Relaxed structures from a DFT study of a single Cu adatom on Cu(100) with a quarter monolayer of S

They can include metastable forms and reference structures, such as a clean host or a free molecule. Learned potentials proposed many of the starting structures, and made any amorphous part.

A clean slab (Cu80S4), relaxed in r2SCAN+rVV10 with the first 32 atoms held:
84
Lattice="10.0709 0 0 0 10.0709 0 0 0 24.2" pbc="T T F"
Cu 0 0 2
Cu 2.518 0 2
Cu 5.035 0 2
Cu 7.553 0 2
Cu 0 2.518 2
Cu 2.518 2.518 2
Cu 5.035 2.518 2
Cu 7.553 2.518 2
Cu 0 5.035 2
Cu 2.518 5.035 2
Cu 5.035 5.035 2
Cu 7.553 5.035 2
Cu 0 7.553 2
Cu 2.518 7.553 2
Cu 5.035 7.553 2
Cu 7.553 7.553 2
Cu 1.259 1.259 3.78
Cu 3.777 1.259 3.78
Cu 6.294 1.259 3.78
Cu 8.812 1.259 3.78
Cu 1.259 3.777 3.78
Cu 3.777 3.777 3.78
Cu 6.294 3.777 3.78
Cu 8.812 3.777 3.78
Cu 1.259 6.294 3.78
Cu 3.777 6.294 3.78
Cu 6.294 6.294 3.78
Cu 8.812 6.294 3.78
Cu 1.259 8.812 3.78
Cu 3.777 8.812 3.78
Cu 6.294 8.812 3.78
Cu 8.812 8.812 3.78
Cu 2.522 2.522 5.561
Cu 5.031 2.522 5.561
Cu 7.558 2.522 5.561
Cu 10.067 2.522 5.561
Cu 2.522 5.031 5.561
Cu 5.031 5.031 5.561
Cu 7.558 5.031 5.561
Cu 10.067 5.031 5.561
Cu 2.522 7.558 5.561
Cu 5.031 7.558 5.561
Cu 7.558 7.558 5.561
Cu 10.067 7.558 5.561
Cu 2.522 10.067 5.561
Cu 5.031 10.067 5.561
Cu 7.558 10.067 5.561
Cu 10.067 10.067 5.561
Cu 1.259 1.259 7.298
Cu 3.777 1.259 7.338
Cu 6.294 1.259 7.298
Cu 8.812 1.259 7.338
Cu 1.259 3.777 7.338
Cu 6.294 3.777 7.338
Cu 1.259 6.294 7.298
Cu 3.777 6.294 7.338
Cu 6.294 6.294 7.298
Cu 8.812 6.294 7.338
Cu 1.259 8.812 7.338
Cu 6.294 8.812 7.338
Cu 3.777 3.777 7.398
Cu 8.812 3.777 7.398
Cu 3.777 8.812 7.398
Cu 8.812 8.812 7.398
Cu 2.535 2.535 9.124
Cu 5.018 2.535 9.124
Cu 7.57 2.535 9.124
Cu 10.054 2.535 9.124
Cu 2.535 5.018 9.124
Cu 5.018 5.018 9.124
Cu 7.57 5.018 9.124
Cu 10.054 5.018 9.124
Cu 2.535 7.57 9.124
Cu 5.018 7.57 9.124
Cu 7.57 7.57 9.124
Cu 10.054 7.57 9.124
Cu 2.535 10.054 9.124
Cu 5.018 10.054 9.124
Cu 7.57 10.054 9.124
Cu 10.054 10.054 9.124
S 1.259 1.259 10.473
S 6.294 1.259 10.473
S 1.259 6.294 10.473
S 6.294 6.294 10.473

A clean slab (Cu80S4), relaxed in PBEsol with the first 32 atoms held:
84
Lattice="10.08 0 0 0 10.08 0 0 0 24.2218" pbc="T T F"
Cu 0 0 2.002
Cu 2.52 0 2.002
Cu 5.04 0 2.002
Cu 7.56 0 2.002
Cu 0 2.52 2.002
Cu 2.52 2.52 2.002
Cu 5.04 2.52 2.002
Cu 7.56 2.52 2.002
Cu 0 5.04 2.002
Cu 2.52 5.04 2.002
Cu 5.04 5.04 2.002
Cu 7.56 5.04 2.002
Cu 0 7.56 2.002
Cu 2.52 7.56 2.002
Cu 5.04 7.56 2.002
Cu 7.56 7.56 2.002
Cu 1.26 1.26 3.784
Cu 3.78 1.26 3.784
Cu 6.3 1.26 3.784
Cu 8.82 1.26 3.784
Cu 1.26 3.78 3.784
Cu 3.78 3.78 3.784
Cu 6.3 3.78 3.784
Cu 8.82 3.78 3.784
Cu 1.26 6.3 3.784
Cu 3.78 6.3 3.784
Cu 6.3 6.3 3.784
Cu 8.82 6.3 3.784
Cu 1.26 8.82 3.784
Cu 3.78 8.82 3.784
Cu 6.3 8.82 3.784
Cu 8.82 8.82 3.784
Cu 2.524 2.524 5.565
Cu 5.036 2.524 5.565
Cu 7.564 2.524 5.565
Cu 10.076 2.524 5.565
Cu 2.524 5.036 5.565
Cu 5.036 5.036 5.565
Cu 7.564 5.036 5.565
Cu 10.076 5.036 5.565
Cu 2.524 7.564 5.565
Cu 5.036 7.564 5.565
Cu 7.564 7.564 5.565
Cu 10.076 7.564 5.565
Cu 2.524 10.076 5.565
Cu 5.036 10.076 5.565
Cu 7.564 10.076 5.565
Cu 10.076 10.076 5.565
Cu 1.26 1.26 7.302
Cu 3.78 1.26 7.34
Cu 6.3 1.26 7.302
Cu 8.82 1.26 7.34
Cu 1.26 3.78 7.34
Cu 6.3 3.78 7.34
Cu 1.26 6.3 7.302
Cu 3.78 6.3 7.34
Cu 6.3 6.3 7.302
Cu 8.82 6.3 7.34
Cu 1.26 8.82 7.34
Cu 6.3 8.82 7.34
Cu 3.78 3.78 7.4
Cu 8.82 3.78 7.4
Cu 3.78 8.82 7.4
Cu 8.82 8.82 7.4
Cu 2.537 2.537 9.124
Cu 5.023 2.537 9.124
Cu 7.577 2.537 9.124
Cu 10.063 2.537 9.124
Cu 2.537 5.023 9.124
Cu 5.023 5.023 9.124
Cu 7.577 5.023 9.124
Cu 10.063 5.023 9.124
Cu 2.537 7.577 9.124
Cu 5.023 7.577 9.124
Cu 7.577 7.577 9.124
Cu 10.063 7.577 9.124
Cu 2.537 10.063 9.124
Cu 5.023 10.063 9.124
Cu 7.577 10.063 9.124
Cu 10.063 10.063 9.124
S 1.26 1.26 10.451
S 6.3 1.26 10.451
S 1.26 6.3 10.451
S 6.3 6.3 10.451

A clean slab (Cu80S4), relaxed in RPBE with the first 32 atoms held:
84
Lattice="10.3891 0 0 0 10.3891 0 0 0 24.9647" pbc="T T F"
Cu 0 0 2.063
Cu 2.597 0 2.063
Cu 5.194 0 2.063
Cu 7.792 0 2.063
Cu 0 2.597 2.063
Cu 2.597 2.597 2.063
Cu 5.194 2.597 2.063
Cu 7.792 2.597 2.063
Cu 0 5.194 2.063
Cu 2.597 5.194 2.063
Cu 5.194 5.194 2.063
Cu 7.792 5.194 2.063
Cu 0 7.792 2.063
Cu 2.597 7.792 2.063
Cu 5.194 7.792 2.063
Cu 7.792 7.792 2.063
Cu 1.299 1.299 3.9
Cu 3.896 1.299 3.9
Cu 6.493 1.299 3.9
Cu 9.091 1.299 3.9
Cu 1.299 3.896 3.9
Cu 3.896 3.896 3.9
Cu 6.493 3.896 3.9
Cu 9.091 3.896 3.9
Cu 1.299 6.493 3.9
Cu 3.896 6.493 3.9
Cu 6.493 6.493 3.9
Cu 9.091 6.493 3.9
Cu 1.299 9.091 3.9
Cu 3.896 9.091 3.9
Cu 6.493 9.091 3.9
Cu 9.091 9.091 3.9
Cu 2.604 2.604 5.733
Cu 5.188 2.604 5.733
Cu 7.798 2.604 5.733
Cu 10.383 2.604 5.733
Cu 2.604 5.188 5.733
Cu 5.188 5.188 5.733
Cu 7.798 5.188 5.733
Cu 10.383 5.188 5.733
Cu 2.604 7.798 5.733
Cu 5.188 7.798 5.733
Cu 7.798 7.798 5.733
Cu 10.383 7.798 5.733
Cu 2.604 10.383 5.733
Cu 5.188 10.383 5.733
Cu 7.798 10.383 5.733
Cu 10.383 10.383 5.733
Cu 1.299 1.299 7.508
Cu 6.493 1.299 7.508
Cu 1.299 6.493 7.508
Cu 6.493 6.493 7.508
Cu 3.896 1.299 7.564
Cu 9.091 1.299 7.564
Cu 1.299 3.896 7.564
Cu 3.896 3.896 7.644
Cu 6.493 3.896 7.564
Cu 9.091 3.896 7.644
Cu 3.896 6.493 7.564
Cu 9.091 6.493 7.564
Cu 1.299 9.091 7.564
Cu 3.896 9.091 7.644
Cu 6.493 9.091 7.564
Cu 9.091 9.091 7.644
Cu 2.61 2.61 9.402
Cu 5.182 2.61 9.402
Cu 7.805 2.61 9.402
Cu 10.377 2.61 9.402
Cu 2.61 5.182 9.402
Cu 5.182 5.182 9.402
Cu 7.805 5.182 9.402
Cu 10.377 5.182 9.402
Cu 2.61 7.805 9.402
Cu 5.182 7.805 9.402
Cu 7.805 7.805 9.402
Cu 10.377 7.805 9.402
Cu 2.61 10.377 9.402
Cu 5.182 10.377 9.402
Cu 7.805 10.377 9.402
Cu 10.377 10.377 9.402
S 1.299 1.299 10.754
S 6.493 1.299 10.754
S 1.299 6.493 10.754
S 6.493 6.493 10.754
